Relaxed surfaces of Zr3O3N2 (P-1)

Miller indices refer to the conventional cell with roughly a = 6.7 Å, b = 6.7 Å, c = 5.4 Å, alpha = 98.1°, beta = 97.4°, gamma = 103.5°. A slab's termination, or an adsorbate's site, needn't be the most stable one. Unless it was free, the lattice is the bulk crystal's, which may come from another functional.

A (101) slab (12 N, 18 O and 18 Zr atoms), relaxed in r2SCAN:
48
Lattice="6.6878 0 0 0.7904 9.1106 0 0 0 24.7791" pbc="T T F"
N 1.534 2.01 7.646
N 6.501 5.35 7.613
O 4.573 8.349 7.594
Zr 6.607 3.298 8.086
Zr 4.649 6.211 8.067
Zr 2.653 9.067 8.152
O 3.968 4.352 8.28
O 2.671 6.784 8.433
O 5.102 2.009 8.698
O 0.812 8.423 8.738
Zr 2.9 2.836 9.043
Zr 4.899 0.085 9.212
Zr 0.928 6.147 9.176
N 1.102 3.923 9.603
N 2.819 0.706 9.734
O 5.536 6.905 9.74
N 5.087 0.149 11.335
O 3.112 3.063 11.253
N 0.908 6.033 11.365
Zr 3.045 0.864 11.819
Zr 1.098 3.815 11.754
Zr 5.801 7.171 11.893
O 5.978 3.167 12.325
O 3.553 8.093 12.34
O 4.447 5.759 12.439
O 1.231 1.574 12.455
Zr 2.199 6.681 12.886
Zr 6.112 0.926 13.025
Zr 4.164 3.877 12.96
N 2.122 4.592 13.444
N 7.092 7.819 13.414
O 4.097 1.678 13.526
N 4.39 4.035 15.045
O 2.464 6.947 15.039
N 6.108 0.818 15.176
Zr 2.31 4.657 15.567
Zr 7.072 7.705 15.603
Zr 4.31 1.905 15.737
O 0.5 5.428 16.041
O 2.107 2.732 16.081
O 5.328 7.068 16.346
O 3.241 0.389 16.499
Zr 5.347 4.784 16.627
Zr 0.602 1.444 16.693
Zr 3.351 7.641 16.712
N 5.675 2.731 17.133
O 3.427 5.502 17.185
N 1.498 8.502 17.167

A (011) slab (12 N, 18 O and 18 Zr atoms), relaxed in r2SCAN:
48
Lattice="6.6851 0 0 -0.8561 9.1545 0 0 0 24.7999" pbc="T T F"
N 4.072 2.752 7.574
O 5.985 5.781 7.747
N 1.053 9.075 7.746
O 3.366 6.686 8.118
Zr 2.266 1.973 8.196
Zr 4.094 4.758 8.24
Zr -0.533 7.844 8.16
O 0.372 2.669 8.396
O 4.638 9.054 8.769
O 2.291 4.191 9.023
Zr 5.317 1.982 9.064
Zr 2.522 8.169 9.073
Zr 0.447 4.944 9.353
O 3.299 1.2 9.746
N 0.61 7.142 9.661
N 5.201 4.079 9.816
N 2.769 7.948 11.232
O 5.506 1.727 11.298
N 0.518 5.08 11.472
Zr 0.773 7.233 11.757
Zr 3.496 0.92 11.892
Zr 5.357 3.882 11.911
O 1.606 0.381 12.217
O 3.249 2.922 12.209
O 4.057 5.262 12.591
O 5.7 7.803 12.583
Zr 1.948 4.302 12.889
Zr 3.81 7.264 12.908
Zr 6.532 0.952 13.043
N 0.103 3.104 13.328
O 1.8 6.457 13.502
N 4.537 0.237 13.568
N 2.105 4.106 14.984
N 0.01 1.042 15.139
O 4.006 6.984 15.054
Zr 0.174 3.241 15.447
Zr 4.784 0.015 15.727
Zr 1.989 6.202 15.736
O 5.015 3.993 15.777
O 1.811 8.285 16.031
O 0.248 5.515 16.404
Zr 1.154 0.34 16.64
Zr 3.212 3.426 16.56
Zr 5.04 6.212 16.604
O 3.94 1.498 16.682
O 1.32 2.403 17.053
N 5.397 8.264 17.054
N 3.234 5.433 17.226

A (112) slab (24 N, 36 O and 36 Zr atoms), relaxed in r2SCAN:
96
Lattice="10.4982 0 0 -0.045 10.8526 0 0 0 25.4467" pbc="T T F"
O 2.601 8.995 7.004
O 2.54 3.538 7.072
O 5.377 0.89 7.618
N 5.382 4.43 7.646
N 10.265 6.36 7.611
Zr 4.198 2.67 7.704
Zr 0.945 8.087 7.721
N 10.322 9.879 7.696
Zr 4.14 9.999 7.739
Zr 0.753 0.895 7.83
O 10.373 2.818 7.769
Zr 1.055 4.722 7.816
Zr 4.473 6.332 7.826
N 5.308 8.257 7.777
O 2.739 0.827 7.923
O 2.46 6.321 7.961
Zr 6.193 4.328 9.548
O 7.55 2.378 9.647
O 8.205 4.794 9.642
Zr 9.5 6.316 9.56
Zr 9.356 9.774 9.585
O 7.366 10.243 9.55
N 10.49 0.901 9.688
Zr 6.135 0.985 9.696
N 4.724 2.703 9.678
Zr 9.557 2.931 9.719
N 5.196 6.266 9.713
O 8.137 7.845 9.694
O 0.378 8.115 9.695
Zr 6.142 8.32 9.674
O 4.644 10.066 9.725
N 0.45 4.637 9.752
Zr 0.833 0.777 11.624
Zr 4.195 6.207 11.647
O 2.247 6.683 11.583
N 9.967 9.898 11.648
O 2.788 1.285 11.734
Zr 4.17 2.695 11.708
N 10.324 2.732 11.697
O 5.561 4.474 11.687
O 10.061 6.42 11.742
N 5.251 8.202 11.657
N 5.578 0.965 11.756
Zr 0.932 4.691 11.811
Zr 0.917 8.223 11.804
O 2.238 9.702 11.76
O 2.892 4.279 11.906
Zr 4.219 10.111 11.858
O 7.443 3.007 13.54
Zr 9.403 2.596 13.635
Zr 6.071 8.028 13.589
Zr 9.373 9.916 13.642
O 0.274 0.867 13.704
N 0.011 4.554 13.75
Zr 6.165 4.592 13.738
O 7.547 6.001 13.713
N 4.757 6.322 13.691
O 8.052 8.437 13.687
Zr 6.14 1.079 13.799
O 4.774 2.813 13.76
Zr 9.502 6.51 13.823
N 0.323 8.241 13.799
N 5.039 9.937 13.79
O 8.088 0.604 13.864
N 5.139 1.02 15.733
N 9.885 2.65 15.694
Zr 0.778 4.356 15.728
O 5.646 8.073 15.721
O 2.13 2.493 15.805
N 5.611 4.584 15.769
O 2.785 4.908 15.799
Zr 4.2 6.302 15.751
N 10.343 6.386 15.759
Zr 4.148 9.819 15.773
O 9.912 10.024 15.751
O 2.153 10.295 15.753
Zr 0.835 0.971 15.886
Zr 4.142 2.958 15.899
O 2.923 7.896 15.896
Zr 0.934 8.365 15.862
O 7.875 0.965 17.486
O 7.596 6.46 17.524
Zr 5.862 0.954 17.62
Zr 9.28 2.565 17.631
Zr 9.582 6.391 17.616
O 10.46 4.468 17.678
Zr 6.137 4.616 17.743
Zr 6.15 8.14 17.708
N 4.982 9.882 17.67
Zr 9.345 10.053 17.726
N 0.07 0.927 17.836
N 4.953 2.856 17.801
O 4.958 6.397 17.829
N -0.032 8.26 17.751
O 7.795 3.749 18.375
O 7.689 9.144 18.442

A (1-10) slab (8 N, 12 O and 12 Zr atoms), relaxed in r2SCAN:
32
Lattice="5.4395 0 0 1.799 8.0861 0 0 0 24.9666" pbc="T T F"
O 1.254 2.667 7.718
O 3.381 5.48 7.682
Zr 2.396 4.071 8.689
Zr 5.616 1.558 8.968
Zr 4.423 6.588 9.033
N 3.911 2.737 9.412
O 6.176 5.326 9.434
N 1.41 0.031 9.764
N 5.932 8.045 9.985
O 1.165 2.718 10.343
N 3.453 5.39 10.352
Zr 2.853 1.378 10.771
Zr 4.954 4.03 10.881
Zr 1.813 6.673 10.865
O 6.194 5.05 12.14
O 4.011 2.931 12.214
O 2.449 1.092 12.753
O 2.065 7.059 12.826
Zr 6.445 5.436 14.101
Zr 3.304 8.079 14.085
Zr 3.607 2.645 14.196
O 5.295 1.304 14.624
N 4.806 6.719 14.615
N 2.327 4.064 14.982
N 5.05 3.992 15.202
O 2.083 6.783 15.532
N 2.549 1.286 15.555
Zr 3.835 5.521 15.934
Zr 0.844 2.465 15.998
Zr 5.863 8.038 16.278
O 5.206 1.356 17.249
O 4.877 6.629 17.285
